Relaxed structures from a DFT study of the 180° domain wall on (11-20) in wurtzite Al0.667Yb0.333N

They can include metastable forms and reference structures, such as a clean host or a free molecule. Learned potentials proposed many of the starting structures, and made any amorphous part.

The alloy with the wall at one place (Al80N120Yb40), relaxed in r2SCAN+rVV10:
240
Lattice="10.1836 0 0 0 11.5344 0 -0.062 2.7394 24.977" pbc="T T T"
N 0.325 4.848 0.516
N 0.397 10.602 0.618
N 2.847 3.153 0.778
Al 2.239 4.977 0.802
Al 10.042 8.817 0.781
N 2.88 8.921 0.835
Al 2.301 10.729 0.82
Yb 7.529 10.786 0.833
Yb 5.067 3.227 0.854
Al 9.802 3.163 0.9
Al 7.378 5.057 0.882
N 5.461 5.334 0.866
Al 4.774 8.821 0.923
N 7.771 3.237 1.043
N 8.154 8.79 0.972
N 5.319 10.605 1.196
Yb 0.019 0.494 2.304
N 0.435 7.958 2.323
N 2.698 0.362 2.388
N 8.077 0.59 2.408
Al 4.688 5.941 2.427
N 5.128 7.759 2.404
Al 2.302 7.947 2.402
Al 4.715 0.287 2.532
Al 2.304 2.36 2.453
N 8.035 5.724 2.492
Yb -0.004 5.826 2.474
N 2.694 5.908 2.544
N 5.441 2.027 2.636
Al 7.362 2.265 2.622
N 0.413 2.655 2.555
Yb 7.346 7.746 2.604
N 5.48 4.816 3.777
Al 7.405 4.907 4.046
N 2.906 3.114 4.128
Al 4.832 3.054 4.089
N 2.536 9.048 4.071
Yb 4.766 9.018 4.125
Al 2.253 11.025 4.105
Yb 7.427 11.012 4.146
N 5.246 11.112 4.141
N 8 3.104 4.25
Yb 10.107 8.97 4.221
N 0.354 11.115 4.234
Al 9.93 3.164 4.293
Al 2.252 4.9 4.263
N 7.883 8.908 4.359
N 0.372 4.937 4.469
N 7.872 6.002 5.62
N 2.904 11.987 5.615
N 5.426 2.302 5.749
Yb 5.006 5.766 5.691
Al 4.796 12.018 5.682
Al 2.277 2.226 5.768
N 5.506 7.829 5.76
Al 7.429 7.882 5.839
Al 9.934 11.888 5.818
N 0.374 2.193 5.882
Al 7.386 2.22 5.852
N 2.806 5.671 5.897
Al 9.822 5.929 5.877
Yb 2.275 7.759 5.936
N 8.052 11.972 5.95
N 0.105 7.743 6.091
N 5.44 11.009 7.124
N 0.195 10.641 7.234
N 8.103 2.934 7.425
Al 4.759 3.133 7.358
Yb 2.382 10.787 7.401
Al 7.367 10.944 7.35
N 2.818 3.098 7.467
Al 9.961 3.118 7.494
Al 2.071 4.913 7.493
N 0.126 5.009 7.518
Yb 5.152 8.916 7.54
N 5.441 4.847 7.558
Yb 7.596 5.027 7.64
Al 9.746 8.835 7.562
N 7.781 8.913 7.591
N 2.966 8.706 7.74
N 5.422 2.28 8.82
Al 7.319 2.25 8.951
Yb 4.553 6.145 9.025
N 7.646 11.897 8.963
Yb 9.953 11.863 8.999
Al 2.308 2.216 9.136
Yb 5.05 11.805 9.1
N 0.419 2.426 9.151
N 2.302 5.984 9.162
Al 10.157 6.081 9.209
Al 2.106 7.944 9.198
N 0.223 7.999 9.163
N 2.745 11.873 9.27
N 8.18 6.202 9.364
Al 7.402 7.856 9.353
N 5.513 7.992 9.414
N 7.479 3.402 10.477
Yb 5.204 3.265 10.696
N 9.905 10.594 10.727
N 2.497 3.188 10.84
Yb 7.721 10.664 10.777
Al 0.531 3.279 10.852
N 0.007 5.087 10.907
Al 2.675 5.119 10.933
Al 8.237 5.101 10.858
N 4.548 5.258 10.913
Al 0.334 8.852 10.889
N 2.3 8.904 10.86
Al 2.984 10.753 10.856
N 5.001 10.667 11.043
N 7.393 8.575 11.079
Al 5.469 8.837 11.056
N 2.46 11.843 12.29
N 4.837 1.955 12.426
Al 2.918 2.143 12.418
Yb 7.98 2.421 12.391
Yb 0.305 11.776 12.414
N -0.016 2.447 12.475
Al 8.143 7.72 12.515
N 10.021 7.849 12.491
Al 2.826 7.948 12.451
Al 5.503 11.756 12.525
N 7.399 11.909 12.46
N 7.708 5.82 12.553
Al 0.381 6.009 12.566
N 2.297 6.039 12.579
Yb 5.476 6.148 12.587
N 4.687 8.174 12.594
N 7.367 8.582 13.986
N 2.223 8.831 13.972
N 2.456 3.107 14.09
Al 0.378 8.78 14.113
Al 5.517 8.825 14.135
N 9.985 10.563 14.134
Yb 3.015 10.836 14.117
Yb 5.3 3.097 14.238
Al 0.463 3.252 14.158
Al 2.855 5.012 14.173
Al 8.122 4.974 14.243
N 10.043 5.081 14.188
Yb 7.779 10.726 14.192
N 7.471 3.213 14.346
N 4.709 5.154 14.342
N 5.295 10.822 14.274
Yb 2.828 7.75 15.733
N 5.116 7.786 15.666
Al 2.9 2.236 15.83
N 9.922 2.5 15.78
N 2.248 5.704 15.824
N 7.393 5.735 15.847
Al 0.395 5.908 15.834
N 0.049 7.812 15.814
Yb 0.152 11.854 15.823
N 2.298 12.009 15.79
Al 8.035 2.333 15.911
Al 5.488 5.905 15.854
Yb 8.004 7.806 15.89
Al 5.593 11.865 15.955
N 4.84 2.081 16.075
N 7.587 11.937 16.071
N 2.245 3.258 17.253
Al 0.371 3.317 17.371
Al 2.92 4.991 17.439
N 4.915 10.907 17.383
Al 5.507 3.188 17.498
N 7.447 3.18 17.525
N 4.861 5.018 17.459
Al 8.008 4.995 17.482
N 9.922 5.124 17.461
Yb 5.422 8.832 17.516
N 10.074 10.532 17.55
Yb 2.746 10.772 17.534
N 2.29 8.641 17.634
Al 0.396 8.693 17.552
Al 8.133 10.809 17.574
N 7.591 8.981 17.785
N 10.113 2.427 19.031
N 7.8 11.954 19.037
Yb 2.754 2.31 19.144
Al 8.162 2.295 19.058
N 4.924 2.431 19.076
Al 0.372 5.906 19.108
Al 5.409 5.899 19.093
N 7.383 5.937 19.059
N 4.675 7.596 19.078
N 2.281 5.82 19.162
Al 2.819 7.707 19.16
Al 8.096 7.768 19.216
N 10.017 7.778 19.19
Yb 5.46 11.897 19.204
Yb 0.246 11.776 19.301
N 2.46 11.728 19.437
Al 8.05 5.005 20.641
N 9.923 4.974 20.633
N 7.713 3.101 20.728
N 2.347 8.826 20.689
Al 0.286 3.162 20.782
N 4.784 5.25 20.801
N 7.506 8.487 20.839
Al 0.404 8.772 20.806
Yb 7.931 10.616 20.756
Al 2.861 4.997 20.865
Yb 5.329 8.582 20.865
Al 2.906 10.689 20.916
Yb 5.515 3.181 20.966
N 4.829 10.669 20.956
N 2.194 3.196 21.051
N 10.057 10.579 21.062
N 7.487 5.909 22.246
N 7.227 11.871 22.313
N 4.562 13.305 22.316
Al 8.054 13.57 22.326
Al 5.464 5.959 22.418
Al 8.063 7.74 22.449
Al 2.73 13.504 22.414
N 10.012 13.543 22.413
N 10.054 7.948 22.464
Al 5.35 11.643 22.46
N 2.319 5.684 22.552
Yb 0.171 5.78 22.619
Yb 2.743 7.799 22.596
Al 0.411 11.584 22.561
N 2.296 11.599 22.558
N 4.892 7.694 22.781
N 7.189 2.748 23.807
N 4.964 4.896 23.902
Yb 7.822 10.648 24.044
Al 0.407 2.888 24.074
N 2.461 2.956 24.14
Yb 7.641 4.797 24.126
Al 2.927 4.869 24.094
N 7.423 8.502 24.073
Al 0.357 8.848 24.09
N 4.964 10.691 24.132
N 10.042 10.656 24.097
Yb 4.972 2.742 24.162
Al 5.474 8.785 24.158
Al 2.903 10.711 24.155
N 2.289 8.962 24.36
N 9.875 4.591 24.478

The alloy with the wall at one place (Al80N120Yb40), relaxed in r2SCAN+rVV10:
240
Lattice="10.1836 0 0 0 11.5344 0 -0.062 2.7394 24.977" pbc="T T T"
N 0.322 4.846 0.518
N 0.393 10.607 0.626
N 2.844 3.155 0.785
Al 2.236 4.978 0.807
Al 10.038 8.82 0.786
N 2.878 8.926 0.84
Al 2.298 10.733 0.827
Yb 7.526 10.789 0.845
Yb 5.063 3.225 0.866
Al 9.798 3.161 0.905
Al 7.372 5.055 0.884
N 5.454 5.331 0.869
Al 4.771 8.824 0.93
N 7.764 3.234 1.048
N 8.151 8.793 0.977
N 5.315 10.608 1.208
Yb 0.017 0.491 2.321
N 0.436 7.955 2.321
N 2.695 0.365 2.396
N 8.076 0.59 2.42
Al 4.684 5.939 2.431
N 5.125 7.757 2.407
Al 2.302 7.948 2.405
Al 4.712 0.289 2.547
Al 2.302 2.361 2.461
N 8.033 5.721 2.487
Yb 10.176 5.825 2.476
N 2.691 5.908 2.546
Al 7.358 2.263 2.63
N 0.41 2.652 2.558
Yb 7.343 7.742 2.604
N 5.437 2.028 2.651
N 5.478 4.819 3.787
Al 7.403 4.91 4.045
N 2.905 3.116 4.135
Al 4.83 3.056 4.107
Yb 4.77 9.023 4.127
N 2.539 9.055 4.067
Al 2.25 11.029 4.112
Yb 10.106 8.969 4.212
Yb 7.427 11.01 4.158
N 5.249 11.114 4.156
N 7.993 3.101 4.255
Al 9.925 3.16 4.294
Al 2.245 4.898 4.266
N 0.351 11.115 4.257
N 7.882 8.908 4.35
N 0.368 4.93 4.468
N 7.896 6.019 5.593
N 2.907 11.991 5.617
Yb 4.973 5.792 5.687
Al 4.798 12.011 5.7
Al 2.283 2.233 5.781
N 5.417 2.298 5.773
N 5.505 7.848 5.773
Al 7.428 7.891 5.837
Al 9.914 11.892 5.841
N 0.377 2.192 5.874
Al 7.373 2.205 5.853
N 2.786 5.679 5.891
Al 9.852 5.934 5.878
Yb 2.292 7.773 5.936
N 8.035 11.961 5.969
N 0.129 7.747 6.071
N 5.442 11.015 7.161
N 0.157 10.649 7.264
N 8.096 2.916 7.409
Al 4.788 3.141 7.396
Yb 2.33 10.793 7.378
Al 7.375 10.937 7.391
N 2.828 3.099 7.488
Al 9.952 3.106 7.468
Al 2.139 4.939 7.533
N 5.432 4.877 7.532
N 0.137 5.02 7.548
Al 9.779 8.817 7.54
Yb 7.589 5.001 7.554
Yb 5.135 8.919 7.567
N 7.812 8.894 7.561
N 2.952 8.732 7.747
N 5.527 2.323 8.88
Al 7.401 2.218 8.987
N 7.691 11.832 9.034
Al 2.202 2.266 9.147
N 0.345 2.395 9.126
N 0.273 7.913 9.144
Yb 9.956 11.777 9.105
Yb 4.896 11.861 9.084
N 2.562 5.944 9.171
Yb 4.8 6.083 9.19
Al 9.948 6.067 9.21
Al 2.172 7.867 9.214
N 2.641 11.927 9.224
N 8.04 6.168 9.333
Al 7.473 7.933 9.311
N 5.621 8.097 9.494
N 8.029 3.321 10.454
Yb 4.849 3.135 10.74
Al 9.943 3.323 10.672
N 0.496 10.482 10.7
Al 2.391 10.726 10.744
N 2.637 3.228 10.781
Al 2.111 5.073 10.844
Al 7.475 5.129 10.801
N 0.217 5.152 10.845
N 2.825 8.742 10.82
Al 9.988 8.738 10.833
Yb 7.273 10.643 10.83
N 5.62 5.082 10.873
N 8.143 8.668 10.883
Al 4.722 8.894 10.928
N 5.044 10.731 10.973
N 8.193 11.762 12.335
N 2.684 11.941 12.329
N 5.509 1.904 12.356
Al 2.164 2.313 12.37
Yb 7.75 2.28 12.388
N 0.192 2.478 12.415
N 0.26 7.793 12.442
Al 2.17 7.776 12.365
Al 7.438 7.853 12.41
N 5.511 8.194 12.435
Yb 0.159 11.716 12.426
Al 4.758 11.787 12.45
N 2.709 5.939 12.453
N 7.869 5.954 12.54
Al 9.844 6.01 12.481
Yb 4.959 6.132 12.598
N 2.329 8.736 13.945
N 2.39 3.113 14.115
Al 0.414 8.738 14.137
N 7.518 8.736 14.052
Al 5.595 8.913 14.128
Yb 5.273 3.04 14.214
Al 0.371 3.298 14.181
Al 2.83 4.972 14.193
N 9.968 5.099 14.181
N -0.014 10.549 14.23
Yb 2.803 10.809 14.213
Yb 7.84 10.819 14.178
N 5.164 10.871 14.211
Al 8.038 4.987 14.27
N 7.457 3.216 14.356
N 4.695 5.075 14.44
N 5.153 7.795 15.604
Yb 2.87 7.723 15.736
N 9.891 2.533 15.797
N 2.217 5.699 15.811
Al 0.37 5.916 15.825
N 0.063 7.81 15.822
Al 2.874 2.257 15.859
Al 8.006 2.359 15.93
N 7.385 5.758 15.869
Al 5.501 5.901 15.869
Yb 8.026 7.834 15.899
Yb 0.133 11.889 15.899
Al 5.541 11.869 15.934
N 2.266 12.043 15.902
N 4.812 2.087 16.083
N 7.558 11.961 16.079
N 2.227 3.287 17.27
Al 0.355 3.341 17.386
Al 2.906 5.009 17.447
N 4.913 10.9 17.379
Al 5.484 3.204 17.501
N 7.424 3.201 17.541
N 4.845 5.041 17.48
Al 7.997 5.012 17.498
N 9.908 5.144 17.468
Yb 5.42 8.826 17.493
N 2.289 8.64 17.624
Al 0.398 8.697 17.558
N 10.047 10.528 17.587
Yb 2.747 10.768 17.586
Al 8.106 10.815 17.588
N 7.576 8.987 17.798
N 10.097 2.437 19.036
N 7.782 11.967 19.046
Yb 2.74 2.318 19.149
Al 8.145 2.308 19.068
N 4.908 2.439 19.081
Al 0.362 5.92 19.116
Al 5.4 5.913 19.106
N 7.374 5.95 19.073
N 4.668 7.613 19.07
N 2.27 5.836 19.169
Al 2.812 7.718 19.162
Al 8.088 7.779 19.225
N 10.01 7.788 19.196
Yb 5.454 11.906 19.201
Yb 0.232 11.785 19.323
N 2.447 11.741 19.467
N 9.914 4.982 20.639
N 7.7 3.11 20.74
Al 8.041 5.014 20.651
N 2.341 8.838 20.69
Al 0.278 3.171 20.79
N 4.774 5.264 20.809
N 7.499 8.497 20.848
Al 0.395 8.781 20.812
Yb 7.918 10.625 20.764
Al 2.852 5.008 20.872
Yb 5.322 8.592 20.864
Al 2.903 10.699 20.935
Yb 5.501 3.192 20.971
N 4.827 10.682 20.959
N 2.187 3.206 21.057
N 10.044 10.585 21.076
N 7.479 5.918 22.254
N 7.221 11.879 22.324
N 4.557 13.314 22.325
Al 8.045 13.577 22.336
Al 5.457 5.97 22.427
Al 2.724 13.511 22.422
N 10.005 13.549 22.419
Al 8.057 7.747 22.455
N 10.049 7.954 22.468
Al 5.346 11.652 22.468
N 2.313 5.691 22.559
Yb 0.165 5.787 22.627
Yb 2.737 7.807 22.599
Al 0.404 11.59 22.571
N 2.291 11.606 22.57
N 4.885 7.705 22.781
N 7.182 2.751 23.819
N 4.958 4.902 23.907
Al 0.402 2.893 24.083
N 2.455 2.962 24.146
Yb 7.635 4.801 24.131
Al 2.922 4.874 24.101
N 7.416 8.505 24.078
Al 0.353 8.851 24.096
N 4.96 10.696 24.137
Yb 7.817 10.651 24.051
N 10.037 10.659 24.104
Yb 4.967 2.748 24.173
Al 5.468 8.789 24.163
Al 2.899 10.715 24.164
N 2.285 8.966 24.365
N 9.869 4.595 24.479

The alloy with the wall at one place (Al80N120Yb40), relaxed in r2SCAN+rVV10:
240
Lattice="10.1836 0 0 0 11.5344 0 -0.062 2.7394 24.977" pbc="T T T"
N 0.32 4.847 0.518
N 0.392 10.605 0.626
N 2.842 3.154 0.786
Al 2.235 4.978 0.808
Al 10.036 8.819 0.779
N 2.876 8.926 0.837
Al 2.296 10.733 0.827
Yb 7.521 10.785 0.848
Yb 5.061 3.224 0.868
Al 9.795 3.162 0.907
Al 7.37 5.054 0.888
N 5.451 5.33 0.874
Al 4.769 8.824 0.93
N 8.148 8.788 0.968
N 7.761 3.233 1.05
N 5.31 10.609 1.21
Yb 0.013 0.492 2.318
N 0.433 7.954 2.316
N 2.693 0.364 2.397
N 8.071 0.589 2.422
Al 4.681 5.939 2.437
N 5.123 7.758 2.409
Al 2.3 7.948 2.402
Al 2.299 2.36 2.463
N 8.03 5.719 2.493
Yb 10.174 5.823 2.478
N 2.688 5.907 2.548
Al 4.711 0.29 2.551
Al 7.354 2.263 2.634
N 0.406 2.652 2.56
Yb 7.342 7.742 2.6
N 5.433 2.031 2.657
N 5.472 4.822 3.796
Al 7.398 4.91 4.05
N 2.9 3.114 4.138
Al 4.824 3.058 4.113
Yb 4.77 9.024 4.131
N 2.537 9.056 4.065
Al 2.246 11.03 4.111
Yb 10.104 8.967 4.21
Yb 7.428 11.01 4.164
N 5.249 11.116 4.163
N 7.987 3.1 4.261
Al 9.921 3.158 4.297
Al 2.242 4.896 4.268
N 7.879 8.907 4.348
N 0.345 11.116 4.255
N 0.365 4.927 4.47
N 7.89 6.017 5.598
N 2.902 11.99 5.617
Yb 4.973 5.794 5.7
Al 4.793 12.014 5.706
Al 2.276 2.231 5.786
N 5.409 2.304 5.786
N 5.505 7.851 5.782
Al 7.428 7.891 5.838
Al 9.912 11.889 5.841
N 0.369 2.189 5.88
Al 7.366 2.206 5.859
N 2.787 5.675 5.891
Al 9.849 5.929 5.881
Yb 2.292 7.768 5.931
N 8.03 11.961 5.98
N 0.128 7.742 6.066
N 5.433 11.022 7.175
N 0.159 10.639 7.255
N 8.082 2.914 7.419
Al 4.772 3.15 7.409
Yb 2.333 10.782 7.373
Al 7.365 10.944 7.402
N 2.814 3.095 7.495
Al 9.94 3.103 7.476
Al 2.142 4.936 7.535
N 0.131 5.015 7.55
Al 9.783 8.81 7.536
N 5.42 4.888 7.558
Yb 7.579 4.999 7.558
Yb 5.146 8.925 7.58
N 7.816 8.893 7.566
N 2.965 8.72 7.74
N 5.505 2.345 8.905
Al 7.38 2.224 8.996
N 0.314 2.387 9.138
N 0.288 7.895 9.134
N 7.675 11.833 9.057
Yb 9.948 11.767 9.09
Yb 4.877 11.879 9.097
Al 2.175 2.263 9.158
N 2.581 5.932 9.167
Yb 4.817 6.12 9.213
Al 9.934 6.053 9.209
Al 2.186 7.849 9.203
N 2.625 11.926 9.21
N 8.023 6.153 9.341
Al 7.5 7.925 9.323
N 5.654 8.142 9.529
N 7.985 3.317 10.474
Yb 4.812 3.189 10.749
Al 9.902 3.311 10.692
N 0.496 10.481 10.686
Al 2.387 10.739 10.74
N 2.597 3.212 10.788
N 0.202 5.139 10.832
Al 2.09 5.057 10.82
Al 7.464 5.144 10.84
N 2.85 8.713 10.799
Al 10.032 8.726 10.823
Yb 7.236 10.573 10.809
N 5.591 5.155 10.947
N 8.199 8.641 10.884
Al 4.747 8.913 10.963
N 4.998 10.749 10.986
N 5.45 1.903 12.345
Yb 7.622 2.191 12.338
N 2.638 11.957 12.303
Al 2.111 2.324 12.418
N 0.121 2.456 12.449
N 2.645 5.907 12.448
Al 2.214 7.8 12.374
Yb 0.057 11.69 12.411
N 8.093 11.656 12.398
Al 4.643 11.805 12.449
Al 9.889 5.988 12.496
N 0.35 7.801 12.463
Al 7.534 7.854 12.46
N 5.688 8.307 12.505
N 7.952 5.952 12.551
Yb 4.847 6.236 12.637
N 3.026 8.692 13.781
N 2.731 3.111 14.038
Al 2.136 4.908 14.047
N 8.156 8.663 14.015
Yb 5.009 3.083 14.127
N 0.197 5.07 14.108
Al 10.033 8.715 14.065
Al 4.871 8.918 14.056
Yb 7.405 10.689 14.118
Al 9.778 3.299 14.152
Al 7.384 5.069 14.197
N 0.337 10.494 14.167
Yb 2.576 10.812 14.171
N 5.076 10.905 14.219
N 7.784 3.232 14.264
N 5.491 5.125 14.29
N 5.112 7.813 15.603
Yb 2.715 7.743 15.718
Al 2.84 2.283 15.822
N 2.296 5.685 15.776
Al 0.387 5.889 15.845
N 0.14 7.794 15.83
Yb 0.052 11.842 15.827
Al 7.967 2.32 15.947
N 9.848 2.487 15.852
N 7.467 5.812 15.943
Al 5.55 5.974 15.911
Al 5.454 11.907 15.925
N 2.208 12.09 15.908
Yb 8.054 7.845 15.972
N 7.533 11.908 15.995
N 4.84 2.138 16.055
N 2.229 3.299 17.256
Al 0.362 3.314 17.385
Al 2.925 5.013 17.426
N 4.891 10.938 17.381
Al 5.481 3.221 17.487
N 7.412 3.201 17.532
Al 8.03 5.006 17.516
N 4.857 5.055 17.456
N 9.94 5.121 17.478
Yb 5.362 8.848 17.484
N 10.003 10.511 17.545
Al 0.418 8.706 17.576
Yb 2.734 10.81 17.56
Al 8.067 10.809 17.567
N 2.303 8.673 17.65
N 7.52 9.007 17.845
N 10.097 2.435 19.047
N 7.769 11.981 19.011
Yb 2.727 2.323 19.136
Al 8.143 2.312 19.065
N 4.896 2.455 19.067
Al 0.374 5.916 19.122
Al 5.408 5.916 19.105
N 7.383 5.942 19.086
N 4.675 7.613 19.076
N 2.281 5.843 19.163
Al 2.82 7.724 19.172
Al 8.073 7.779 19.242
N 10.003 7.787 19.191
Yb 5.441 11.922 19.203
Yb 0.219 11.779 19.283
N 2.432 11.744 19.459
N 9.919 4.981 20.644
N 7.694 3.111 20.736
Al 8.044 5.013 20.662
N 2.335 8.836 20.698
Yb 7.912 10.625 20.733
Al 0.282 3.168 20.794
N 4.777 5.267 20.808
Al 0.391 8.784 20.815
Al 2.855 5.01 20.87
N 7.502 8.498 20.867
Yb 5.326 8.595 20.868
Al 2.893 10.699 20.924
Yb 5.493 3.194 20.962
N 4.817 10.681 20.951
N 2.192 3.208 21.053
N 10.039 10.593 21.054
N 7.484 5.916 22.265
N 7.219 11.874 22.299
N 4.557 13.313 22.318
Al 8.042 13.574 22.33
Al 5.46 5.969 22.43
Al 2.724 13.511 22.416
N 10.003 13.552 22.418
Al 8.058 7.747 22.468
N 10.049 7.957 22.471
Al 5.343 11.65 22.459
N 2.314 5.691 22.559
Yb 0.166 5.789 22.632
Yb 2.738 7.806 22.603
Al 0.4 11.593 22.557
N 2.287 11.607 22.563
N 4.887 7.704 22.785
N 7.183 2.74 23.82
N 4.959 4.898 23.909
Yb 7.816 10.653 24.037
Al 0.4 2.891 24.082
N 2.454 2.96 24.144
Yb 7.634 4.792 24.137
Al 2.922 4.872 24.101
N 7.416 8.508 24.087
Al 0.353 8.854 24.097
N 4.96 10.698 24.134
N 10.036 10.662 24.093
Yb 4.966 2.742 24.17
Al 5.468 8.79 24.167
Al 2.896 10.717 24.159
N 2.284 8.967 24.367
N 9.868 4.593 24.483
